Tetragonal Sr3La2O6 from first principles

This crystal was modelled from Sr3Sc2O6 (I4/mmm; itself a constructed crystal) by replacing Sc by La.

r2SCAN: meta-GGA DFT (our DFT code), gave the structure
HSE06: hybrid DFT (our DFT code), at the r2SCAN geometry
PBEsol: plane-wave DFT (our DFT code), relaxed for itself
HISS+SOC: hybrid DFT (our DFT code), at the r2SCAN geometry

Computing times, on virtual CPUs of a shared AMD EPYC server
Method | k-points | One run
r2SCAN (our DFT code) | 6×6×6 | 66 s on 1 CPU
PBEsol (our DFT code) | 6×6×6 | 35 s on 1 CPU
r2SCAN+D3(BJ)-ATM (our DFT code) | 6×6×6 | 80 s on 1 CPU
TASK (VASP) | 6×6×6 | not given
HISS+SOC (our DFT code) | 4×4×4 | 2.5 min on 6 CPUs
HSE06 (our DFT code) | 4×4×4 | 48 s on 2 CPUs
One run is the wall time to compute the 11-atom cell from scratch, at fixed geometry with those k-points, plus any analysis of its bands, orbitals and charges, which differs between methods.

A machine-learned potential finds that this structure, once disturbed, distorts and gains at least 158 meV per atom. HISS is a doubly range-separated hybrid on PBE, with exact exchange only at middle range.

data_Sr3La2O6
_symmetry_space_group_name_H-M 'I4/mmm'
_symmetry_Int_Tables_number 139
_cell_length_a 4.512
_cell_length_b 4.512
_cell_length_c 20.868
_cell_angle_alpha 90
_cell_angle_beta 90
_cell_angle_gamma 90
loop_
_atom_site_label
_atom_site_fract_x
_atom_site_fract_y
_atom_site_fract_z
O1 0 0 0.2921
O2 0 0.5 0.0758
La1 0 0 0.4009
Sr1 0 0 0
Sr2 0 0 0.1838

La has 5 O at 2.27 to 2.31 Å.

Property | r2SCAN | HSE06 | PBEsol | HISS+SOC
Band gap (eV) | 2.27 | 3.14 | 1.66 | 3.67
Formation energy (eV/atom) | −2.985 | n/a | −2.804 | n/a
Volume per atom (Å³) | 19.31 | n/a | 18.87 | n/a
Harmonic-mean electron mass (m_e) | 0.420 | n/a | 0.396 | n/a
Long-wavelength refractive index | 1.94 | n/a | 2.04 | n/a
Highest TO phonon at Γ (cm⁻¹) | 592 | n/a | 589 | n/a

In r2SCAN the gap is indirect; the valence edge is mainly O p.

At 0 K, r2SCAN finds it unstable, with imaginary vibration at the zone centre (down to 142i cm⁻¹).